Relaxed crystal structures

Mo3S4 (R-3), relaxed in PBEsol:
{"group": "R-3", "cell": {"a": 9.128, "c": 10.861}, "sites": [["Mo", "18f", 0.0162, 0.1784, 0.3896], ["S", "6c", 0, 0, 0.2208], ["S", "18f", 0.0161, 0.3798, 0.2481]]}
